Relaxed point defects in Se6InSb3 (R3m)

Each is one defect in a periodic cell, named by the atoms that it adds and removes. Nearby atoms may have rearranged, and its site needn't be the most stable one. Unless it was free, the lattice is the bulk crystal's, which may come from another functional.

Se in place of one Sb atom (In7Sb20Se43, charge +1), relaxed in r2SCAN+rVV10:
70
Lattice="-8.0327 -6.9566 0 2.0082 -10.4348 0 0 -2.3189 19.1537" pbc="T T T"
Se -4.016 -13.918 0.008
Se -6.018 -10.437 0.016
Se -2.013 -10.44 0.017
Se -4.021 -6.965 0.029
Se 0.004 -6.951 0.021
Se -2.007 -3.478 0.03
Se -0.007 -0.011 0.04
In -2.012 -12.753 1.345
In -6.015 -12.747 1.342
In -0.009 -9.269 1.342
In -6.021 -5.788 1.344
In -2.007 -5.796 1.349
In -4.013 -9.279 1.352
In 0.011 -2.33 1.353
Se -5.998 -15.075 3.141
Se -4.013 -11.599 3.142
Se -2 -8.122 3.137
Se -4.01 -4.648 3.138
Se 0.013 -4.64 3.143
Se -0.014 -11.585 3.151
Se -6.025 -8.146 3.156
Sb -6.034 -17.393 5.032
Sb -4.031 -13.915 5.046
Sb -4.03 -6.96 5.043
Sb -0.013 -6.963 5.038
Sb -2.02 -3.477 5.031
Sb -6.04 -10.437 5.062
Sb -2.025 -10.437 5.054
Se -4.027 -16.221 6.566
Se -6.041 -12.791 6.6
Se -1.996 -12.728 6.592
Se -0.02 -9.266 6.567
Se -4.059 -9.248 6.607
Se -2.021 -5.79 6.567
Se -0.023 -2.309 6.563
Se -3.987 -11.608 9.357
Se -6.104 -8.079 9.417
Se -2.005 -8.123 9.365
Se 0.041 -4.665 9.374
Se -3.987 -4.633 9.374
Se -6.013 -15.286 9.477
Se 0.198 -11.509 9.472
Sb -6.023 -10.425 10.921
Sb -2 -10.418 10.925
Sb -0.01 -6.968 10.946
Sb -4.046 -6.947 10.906
Se -6.065 -17.347 11.015
Sb -3.977 -13.918 10.953
Sb -1.967 -3.478 10.963
Se -4.064 -16.259 12.74
Se 0.018 -2.249 12.749
Se -6.017 -12.751 12.806
Se -2.005 -12.773 12.787
Se -3.992 -9.28 12.797
Se 0.029 -9.294 12.765
Se -1.998 -5.792 12.777
Sb -5.994 -15.071 14.688
Sb -2.006 -15.075 14.682
Sb -4.019 -11.593 14.685
Sb 0.01 -11.6 14.701
Sb -6.016 -8.124 14.695
Sb -2.002 -8.13 14.681
Sb 0.014 -4.648 14.665
Se -4.016 -13.922 16.243
Se -0.045 -13.928 16.226
Se -6.042 -10.427 16.237
Se -2.001 -10.396 16.236
Se -3.985 -6.962 16.24
Se 0.007 -6.918 16.215
Se -6.032 -17.399 16.251

Se in place of one In atom (In6Sb21Se43, charge +1), loosely relaxed in r2SCAN+rVV10:
70
Lattice="-8.0327 -6.9566 0 2.0082 -10.4348 0 0 -2.3189 19.1537" pbc="T T T"
Se -4.135 -13.826 0.019
Se -6.018 -10.599 0.004
Se -1.981 -10.394 0.023
Se -8.013 -7 0.006
Se -4.024 -6.971 0.007
Se -2.055 -3.497 0.014
Se -6.022 -12.735 1.347
In -2.002 -12.709 1.38
In -3.996 -9.275 1.381
In 0.052 -9.277 1.36
In -6.03 -5.804 1.37
In -2.008 -5.797 1.365
In -0.032 -2.348 1.367
Se -6.023 -15.12 3.125
Se -3.989 -11.577 3.133
Se -6.03 -8.165 3.096
Se -1.974 -8.102 3.099
Se -4.045 -4.635 3.104
Se -0.038 -4.616 3.134
Se 0.003 -11.602 3.151
Sb -6.025 -17.402 5.044
Sb -4.039 -13.917 5.043
Sb -6.039 -10.437 5.043
Sb -2.014 -10.434 5.047
Sb -4.026 -6.955 5.049
Sb -0.007 -6.95 5.036
Sb -2.03 -3.467 5.042
Se -4.022 -16.224 6.577
Se -6.051 -12.745 6.571
Se -2.04 -12.731 6.577
Se -4.039 -9.268 6.575
Se -0.007 -9.272 6.569
Se -2.042 -5.795 6.567
Se -0.031 -2.31 6.578
Se -6.005 -15.089 9.383
Se -3.992 -11.614 9.379
Se 0.017 -11.607 9.391
Se -6.002 -8.131 9.383
Se -1.984 -8.135 9.379
Se -3.995 -4.652 9.384
Se 0.024 -4.65 9.374
Sb -6.016 -17.394 10.948
Sb -4.003 -13.907 10.943
Sb -6.018 -10.433 10.94
Sb -2.003 -10.436 10.948
Sb 0.007 -6.958 10.935
Sb -1.998 -3.482 10.946
Sb -4.004 -6.957 10.951
Se -4.008 -16.251 12.823
Se -6.008 -12.753 12.817
Se -2.002 -12.759 12.808
Se -4.013 -9.276 12.813
Se -0.001 -9.272 12.815
Se -2.001 -5.803 12.811
Se 0.011 -2.322 12.807
Sb -6.024 -15.074 14.699
Sb -2 -15.077 14.7
Sb -4.018 -11.597 14.711
Sb 0.004 -11.602 14.705
Sb -6.022 -8.122 14.707
Sb -2.013 -8.121 14.712
Sb -0.003 -4.641 14.702
Se -6.035 -17.388 16.243
Se -4.019 -13.903 16.243
Se -0.02 -6.946 16.244
Se -0.01 -13.908 16.258
Se -6.037 -10.465 16.282
Se -1.991 -10.413 16.277
Se -4.055 -6.934 16.278
Se 0.141 -9.196 19.143

Sb in place of one Se atom (In7Sb22Se41, charge -1), relaxed in r2SCAN+rVV10:
70
Lattice="-8.0327 -6.9566 0 2.0082 -10.4348 0 0 -2.3189 19.1537" pbc="T T T"
Se -6.029 -10.446 0.023
Se -2.015 -10.429 0.034
Se -4.039 -6.958 0.024
Se -0.036 -6.948 0.046
Se -2.014 -3.474 0.028
Se -4.007 -13.901 0.055
Se -0.016 -0.033 0.055
In -6.038 -12.747 1.365
In -1.991 -12.737 1.372
In -4.026 -9.272 1.354
In -0.011 -9.273 1.37
In -6.031 -5.799 1.365
In -2.043 -5.781 1.359
In 0.002 -2.348 1.371
Se -6.025 -15.082 3.133
Se -4.015 -11.593 3.146
Se -6.014 -8.12 3.144
Se 0.007 -4.653 3.146
Se 0.002 -11.6 3.157
Se -2.01 -8.127 3.152
Se -4.016 -4.65 3.15
Sb -6.044 -17.394 5.062
Sb -4.032 -13.917 5.052
Sb -6.044 -10.439 5.062
Sb -2.032 -10.435 5.051
Sb -4.036 -6.965 5.062
Sb -0.02 -6.956 5.067
Sb -2.029 -3.479 5.059
Se -4.043 -16.218 6.586
Se -2.028 -12.756 6.583
Se -6.036 -12.747 6.591
Se -4.047 -9.271 6.597
Se -0.023 -9.268 6.586
Se -2.022 -5.787 6.595
Se -0.029 -2.305 6.59
Se -6.048 -15.101 9.351
Se -3.977 -11.611 9.369
Se 0.042 -11.63 9.358
Se -5.998 -8.086 9.358
Se -1.986 -8.147 9.357
Se -3.986 -4.65 9.351
Se 0.042 -4.663 9.352
Sb -6.013 -17.386 10.917
Sb -4.036 -6.957 10.918
Sb 0.028 -6.984 10.908
Sb -1.984 -3.465 10.908
Sb -3.969 -13.893 10.952
Sb -6.016 -10.468 10.963
Sb -2.013 -10.414 10.96
Se -2.029 -12.806 12.726
Se -6.017 -12.704 12.722
Se -3.97 -9.291 12.731
Se -4.008 -16.236 12.776
Se 0.025 -9.275 12.782
Se -2.003 -5.802 12.809
Se 0.017 -2.323 12.773
Sb -2.009 -15.084 14.626
Sb -4.008 -11.598 14.647
Sb -1.999 -8.123 14.631
Sb 0.003 -4.636 14.627
Sb -6.027 -15.099 14.812
Sb 0.029 -11.583 14.818
Sb -6.033 -8.103 14.791
Se -4.008 -13.871 16.237
Se -0.013 -13.935 16.228
Se -6.012 -10.452 16.226
Se -2.05 -10.43 16.236
Se -3.989 -6.946 16.228
Se -0.048 -6.925 16.228
Sb -6.016 -17.386 16.593

In in place of one Se atom (In8Sb21Se41, charge +1), relaxed in r2SCAN+rVV10:
70
Lattice="-8.0327 -6.9566 0 2.0082 -10.4348 0 0 -2.3189 19.1537" pbc="T T T"
In -5.995 -12.732 1.345
In -1.991 -12.744 1.301
In -4.012 -9.27 1.277
In -6.005 -5.815 1.33
In -2.061 -5.771 1.341
In -0.002 -2.348 1.294
In 0.006 -9.306 1.359
Se -4.014 -11.624 3.047
Se -1.994 -8.097 3.047
Se -0.025 -4.692 3.039
Se -6.022 -15.078 3.101
Se 0.023 -11.597 3.06
Se -6.037 -8.109 3.058
Se -4.05 -4.614 3.071
Sb -6.034 -17.389 4.99
Sb -4.047 -13.897 5.004
Sb -6.046 -10.433 5.02
Sb -1.999 -10.435 4.996
Sb -0.025 -6.952 4.991
Sb -4.067 -6.948 4.997
Sb -2.035 -3.489 5.023
Se -4.051 -16.217 6.532
Se -6.053 -12.722 6.54
Se -2.023 -12.716 6.535
Se -4.049 -9.263 6.516
Se -0.034 -9.281 6.519
Se -2.05 -5.791 6.531
Se -0.023 -2.319 6.532
Se -6.04 -15.116 9.417
Se -1.984 -15.027 9.386
Se -4.063 -11.579 9.424
Se 0.003 -11.594 9.408
Se -6.018 -8.062 9.382
Se -1.983 -8.138 9.419
Se -0.012 -4.634 9.378
Sb -4.079 -6.917 10.922
Sb -1.965 -3.477 10.935
Sb -5.977 -17.379 10.98
Sb -3.957 -13.888 10.986
Sb -6.089 -10.509 10.951
Sb -1.951 -10.438 10.977
Sb 0.009 -7.061 10.988
Se -4.016 -16.219 12.771
Se -6.022 -12.702 12.834
Se -2.009 -12.747 12.824
Se -0.016 -9.279 12.769
Se -4.051 -9.21 12.902
Se -2.006 -5.795 12.865
Se -0.017 -2.295 12.859
Sb -1.989 -15.157 14.638
Sb 0.043 -4.627 14.644
Sb -3.979 -11.637 14.683
Sb -5.918 -8.214 14.652
Sb -1.926 -8.151 14.669
Sb 0.045 -11.722 15.041
Sb -5.951 -15.048 15.144
Se -5.991 -10.41 16.219
Se -3.998 -6.992 16.2
Se -0.069 -14.011 16.304
Se -3.963 -13.823 16.345
Se -2.008 -10.457 16.273
Se 0.017 -6.889 16.313
In -6.22 -17.288 17.055
Se -6.014 -19.682 19.098
Se -4.06 -16.282 19.086
Se -6.027 -12.757 19.123
Se -1.995 -12.756 19.135
Se -4.004 -9.271 19.118
Se 0.06 -9.319 19.116
Se -2.02 -5.821 19.112

In in place of one Se atom (In8Sb21Se41, charge +3), relaxed in r2SCAN+rVV10:
70
Lattice="-8.0327 -6.9566 0 2.0082 -10.4348 0 0 -2.3189 19.1537" pbc="T T T"
Se -6.029 -17.345 0.025
In -1.964 -12.728 1.329
In -4.027 -9.287 1.282
In -2.071 -5.78 1.322
In -6.022 -12.722 1.374
In -0.048 -9.288 1.401
In -5.99 -5.813 1.407
In -0.018 -2.406 1.351
Se -6.03 -15.08 3.14
Se -4.016 -11.637 3.055
Se 0.035 -11.606 3.059
Se -6.057 -8.136 3.078
Se -2.008 -8.098 3.061
Se -0.038 -4.697 3.06
Se -4.05 -4.611 3.064
Sb -6.032 -17.398 4.994
Sb -4.06 -13.904 5.018
Sb -6.061 -10.457 5.009
Sb -2.014 -10.442 5.021
Sb -0.035 -6.978 5.009
Sb -4.064 -6.95 5.009
Sb -2.035 -3.482 5.045
Se -4.049 -16.24 6.541
Se -6.062 -12.743 6.544
Se -4.047 -9.273 6.502
Se -0.043 -9.282 6.536
Se -2.069 -5.793 6.534
Se -0.022 -2.335 6.534
Se -2.024 -12.72 6.554
Se -4.01 -11.561 9.325
Se -5.96 -15.093 9.407
Se -0.003 -11.564 9.405
Se -6.023 -8.171 9.397
Se -1.967 -8.096 9.407
Se -4.004 -4.67 9.392
Se -0.006 -4.594 9.376
Sb -4.004 -13.958 10.846
Sb -6.051 -10.418 10.836
Sb -1.994 -10.407 10.861
Sb -6.03 -17.389 11.007
Sb -0.03 -6.988 11
Sb -4.021 -6.914 10.999
Sb -1.947 -3.474 10.977
Se -3.992 -16.186 12.794
Se -0.02 -9.244 12.764
Se -2.005 -5.789 12.806
Se -0.01 -2.329 12.808
Se -5.998 -12.865 13.003
Se -1.928 -12.66 12.985
Se -4.087 -9.231 12.955
Sb -2.04 -15.1 14.734
Sb -6.059 -14.921 14.696
Sb -0.097 -11.655 14.688
Sb -5.935 -8.172 14.669
Sb -1.991 -8.109 14.747
Sb -4.012 -11.583 14.825
Sb -0.01 -4.594 14.774
Se -4.047 -13.91 16.291
Se -0.049 -13.869 16.277
Se -6.049 -10.377 16.307
Se -1.986 -10.435 16.293
Se -4.022 -6.985 16.262
Se 0.002 -6.89 16.294
In -6.004 -17.497 17.3
Se -4.078 -16.283 19.126
Se -6.049 -12.758 19.126
Se -2.011 -12.764 19.131
Se -4.033 -9.284 19.133
Se 0.061 -9.319 19.125
Se -2.023 -5.811 19.103

In in place of one Se atom (In8Sb21Se41, charge -1), loosely relaxed in r2SCAN+rVV10:
70
Lattice="-8.0327 -6.9566 0 2.0082 -10.4348 0 0 -2.3189 19.1537" pbc="T T T"
Se -2.014 -10.423 0.004
In -6.031 -12.745 1.342
In -2.008 -12.737 1.325
In -4.031 -9.264 1.305
In -2.036 -5.784 1.315
In -0.02 -2.324 1.315
In -0.009 -9.266 1.354
In -6.027 -5.791 1.357
Se -6.022 -15.083 3.104
Se -4.015 -11.628 3.083
Se 0.023 -11.604 3.083
Se -6.022 -8.118 3.086
Se -1.99 -8.144 3.114
Se 0.018 -4.676 3.102
Se -4.024 -4.629 3.097
Sb -6.04 -17.393 5.016
Sb -4.025 -13.903 5.041
Sb -6.058 -10.451 5.028
Sb -2.013 -10.412 5.019
Sb -4.06 -6.967 5.048
Sb -0.02 -6.95 5.041
Sb -2.041 -3.486 5.047
Se -4.051 -16.236 6.569
Se -2.015 -12.765 6.576
Se -6.039 -12.729 6.577
Se -4.022 -9.261 6.564
Se -0.019 -9.292 6.557
Se -2.028 -5.794 6.576
Se -0.014 -2.315 6.556
Se -3.984 -11.63 9.349
Se -6.034 -15.098 9.353
Se 0.055 -11.619 9.375
Se -1.938 -8.158 9.367
Se -5.99 -8.117 9.356
Se -4.025 -4.675 9.359
Se 0.038 -4.624 9.358
Sb -5.999 -17.396 10.926
Sb -3.938 -13.895 10.939
Sb -6.035 -10.483 10.947
Sb 0.027 -7.066 10.913
Sb -4.107 -6.921 10.947
Sb -1.928 -3.424 10.925
Sb -2.003 -10.393 10.975
Se -3.991 -16.239 12.722
Se 0.026 -9.27 12.715
Se 0.006 -2.328 12.71
Se -1.997 -12.794 12.78
Se -6.037 -12.731 12.806
Se -3.965 -9.276 12.79
Se -2.011 -5.803 12.84
Sb -2.027 -15.104 14.562
Sb -4.017 -11.586 14.6
Sb -1.998 -8.152 14.555
Sb 0.034 -4.613 14.556
Sb -6.038 -8.093 15.049
Sb -0.004 -11.618 15.129
Sb -6.017 -15.059 15.21
Se -3.939 -6.989 16.244
Se -0.089 -13.971 16.268
Se -3.981 -13.816 16.308
Se -5.984 -10.465 16.257
Se -2.096 -10.436 16.27
Se -0.052 -6.832 16.261
In -6.029 -17.409 16.897
Se -4.057 -16.257 19.11
Se 1.998 -12.705 19.11
Se -4.042 -9.265 19.143
Se 0.006 -9.285 19.116
Se -2.031 -5.796 19.136
Se -6.05 -12.755 19.151

In in place of one Se atom (In8Sb21Se41, charge -3), relaxed in r2SCAN+rVV10:
70
Lattice="-8.0327 -6.9566 0 2.0082 -10.4348 0 0 -2.3189 19.1537" pbc="T T T"
Se -5.983 -10.47 0.045
Se -2.007 -3.489 0.04
Se -2.003 -10.387 0.099
Se -4.07 -6.977 0.059
In -6.025 -12.884 1.141
In 0.114 -9.204 1.198
In -6.152 -5.734 1.157
In 0.026 -2.328 1.349
In -2.002 -12.744 1.382
In -2.017 -5.821 1.36
In -4.027 -9.271 1.476
In -6.006 -15.038 3.004
Se -6.07 -8.265 3.15
Se 0.04 -11.711 3.189
Se -3.898 -11.579 3.204
Se -2.087 -7.985 3.192
Se -3.939 -4.558 3.202
Se -0.086 -4.633 3.192
Sb -2.022 -3.478 4.898
Sb -2.046 -10.542 5.013
Sb -6.078 -10.367 4.98
Sb -3.929 -6.949 5.018
Sb -6.031 -17.284 5.141
Sb -4.168 -13.981 5.105
Sb 0.087 -7.028 5.106
Se -4.021 -9.286 6.518
Se -6.049 -12.814 6.634
Se -1.99 -12.622 6.602
Se -2.131 -5.864 6.597
Se 0.1 -2.273 6.571
Se -4.116 -16.162 6.661
Se 0.078 -9.253 6.654
Se -6.001 -15.081 9.41
Se -4.005 -11.606 9.39
Se 0.025 -11.623 9.388
Se -5.99 -8.136 9.394
Se -2.002 -8.143 9.387
Se 0.015 -4.652 9.37
Se -4.001 -4.627 9.391
Sb -6.022 -10.43 10.935
Sb -2.001 -10.432 10.932
Sb 0.016 -6.95 10.947
Sb -6.025 -17.391 10.982
Sb -4.011 -13.915 10.958
Sb -4.017 -6.962 10.959
Sb -2.01 -3.469 10.955
Se -4.021 -16.236 12.818
Se -6.042 -12.763 12.828
Se -1.986 -12.764 12.828
Se -4.01 -9.258 12.81
Se 0.014 -9.292 12.818
Se -1.998 -5.805 12.844
Se 0.009 -2.311 12.83
Sb -6.023 -15.074 14.73
Sb -1.993 -15.076 14.722
Sb -4.019 -11.6 14.735
Sb -0.005 -11.602 14.739
Sb -6.014 -8.124 14.734
Sb -2.01 -8.111 14.741
Sb 0.001 -4.648 14.732
Se -6.033 -17.379 16.293
Se -4.025 -13.882 16.271
Se -0.036 -13.919 16.281
Se -6.016 -10.43 16.28
Se -2.04 -10.441 16.285
Se -3.999 -6.966 16.284
Se -0.006 -6.93 16.287
Se -3.859 -16.156 18.923
Se -0.154 -9.215 18.916
Se -0.035 -2.478 18.924

In in place of one Se atom (In8Sb21Se41, charge +2, atomic moments summing to 0.5 μB), relaxed in r2SCAN+rVV10:
70
Lattice="-8.0327 -6.9566 0 2.0082 -10.4348 0 0 -2.3189 19.1537" pbc="T T T"
In -6.014 -12.719 1.341
In -1.982 -12.728 1.296
In -4.021 -9.269 1.258
In -6.004 -5.808 1.333
In -2.07 -5.762 1.314
In -0.014 -2.354 1.29
In -0.02 -9.291 1.355
Se -4.016 -11.628 3.029
Se 0.028 -11.59 3.04
Se -6.049 -8.111 3.044
Se -1.998 -8.091 3.035
Se -0.035 -4.686 3.027
Se -4.056 -4.605 3.039
Se -6.026 -15.074 3.101
Sb -6.033 -17.384 4.975
Sb -4.054 -13.894 4.997
Sb -6.056 -10.44 4.998
Sb -2.004 -10.434 4.994
Sb -0.033 -6.96 4.977
Sb -4.069 -6.947 4.987
Sb -2.036 -3.478 5.02
Se -4.05 -16.224 6.519
Se -6.056 -12.724 6.521
Se -2.025 -12.712 6.532
Se -4.052 -9.264 6.491
Se -0.039 -9.273 6.512
Se -2.058 -5.785 6.514
Se -0.022 -2.325 6.516
Se -5.976 -15.092 9.44
Se -4.022 -11.581 9.409
Se 0.019 -11.584 9.421
Se -6.007 -8.124 9.422
Se -1.965 -8.119 9.441
Se -3.997 -4.639 9.408
Se 0.008 -4.634 9.409
Sb -3.984 -13.933 10.94
Sb -6.05 -10.49 10.939
Sb -1.953 -10.43 10.944
Sb -5.989 -17.401 11.01
Sb 0.007 -7.019 11.03
Sb -4.043 -6.931 10.966
Sb -1.953 -3.489 10.969
Se -4.006 -16.209 12.813
Se 0.001 -9.272 12.803
Se -1.994 -5.797 12.849
Se -0.005 -2.322 12.842
Se -5.996 -12.771 12.923
Se -1.933 -12.703 12.939
Se -4.053 -9.233 12.936
Sb -2.011 -15.146 14.692
Sb -3.997 -11.626 14.747
Sb -5.911 -8.214 14.674
Sb -1.941 -8.144 14.726
Sb 0.029 -4.627 14.699
Sb -0.035 -11.702 14.833
Sb -6.001 -15.032 14.952
Se -4.003 -6.998 16.242
Se -4.009 -13.882 16.316
Se -0.057 -13.939 16.277
Se -1.982 -10.457 16.284
Se -6.007 -10.411 16.268
Se 0.019 -6.899 16.309
In -6.123 -17.354 17.132
Se -6.027 -19.658 19.098
Se -4.086 -16.279 19.07
Se -2.007 -12.756 19.112
Se -6.039 -12.75 19.106
Se -4.015 -9.271 19.103
Se 0.056 -9.31 19.099
Se -2.027 -5.805 19.086

In in place of one Se atom (In8Sb21Se41, charge -2, atomic moments summing to 0.6 μB), relaxed in r2SCAN+rVV10:
70
Lattice="-8.0327 -6.9566 0 2.0082 -10.4348 0 0 -2.3189 19.1537" pbc="T T T"
Se -4.025 -6.992 0.029
Se -1.985 -3.484 0.042
Se -5.969 -10.467 0.054
Se -1.996 -10.392 0.115
In -5.999 -12.876 1.137
In -6.072 -5.728 1.126
In 0.106 -9.224 1.221
In -1.997 -5.822 1.35
In -1.972 -12.747 1.393
In 0.042 -2.344 1.371
In -4.023 -9.263 1.48
In -6.067 -15.021 3.038
Se -6.077 -8.196 3.136
Se 0.027 -11.714 3.186
Se -3.913 -11.589 3.207
Se -2.109 -7.978 3.2
Se -0.06 -4.666 3.172
Se -4.025 -4.593 3.161
Sb -2.031 -3.467 4.883
Sb -2.062 -10.539 5.003
Sb -6.085 -10.381 4.953
Sb -3.967 -6.968 5.004
Sb -4.181 -14.004 5.092
Sb -6.067 -17.26 5.159
Sb 0.029 -7.007 5.171
Se -4.059 -9.308 6.513
Se 0.014 -2.349 6.522
Se -6.058 -12.757 6.608
Se -1.91 -12.638 6.577
Se -2.128 -5.858 6.583
Se -4.147 -16.172 6.671
Se 0.041 -9.235 6.675
Se -6.005 -15.067 9.415
Se -3.986 -11.61 9.389
Se 0.034 -11.617 9.392
Se -5.999 -8.133 9.391
Se -1.999 -8.141 9.395
Se 0.02 -4.655 9.383
Se -3.999 -4.629 9.392
Sb -6.021 -10.43 10.934
Sb -1.997 -10.431 10.943
Sb -6.023 -17.386 10.977
Sb -4.011 -13.91 10.959
Sb -4.015 -6.956 10.955
Sb 0.014 -6.95 10.962
Sb -2.006 -3.467 10.957
Se -4.01 -16.232 12.827
Se -6.036 -12.758 12.827
Se -1.986 -12.766 12.827
Se -4.002 -9.26 12.813
Se 0.017 -9.287 12.824
Se -2.003 -5.802 12.841
Se 0.016 -2.314 12.82
Sb -6.023 -15.073 14.73
Sb -1.996 -15.073 14.728
Sb -4.014 -11.597 14.727
Sb 0 -11.604 14.736
Sb -6.013 -8.121 14.723
Sb -2.007 -8.112 14.73
Sb 0.003 -4.65 14.729
Se -6.03 -17.382 16.287
Se -4.025 -13.878 16.269
Se -0.024 -13.911 16.282
Se -6.014 -10.431 16.269
Se -2.032 -10.443 16.274
Se -3.998 -6.97 16.273
Se 0 -6.928 16.283
Se -3.844 -16.159 18.949
Se -0.11 -9.233 18.952
Se 0.015 -2.451 18.995
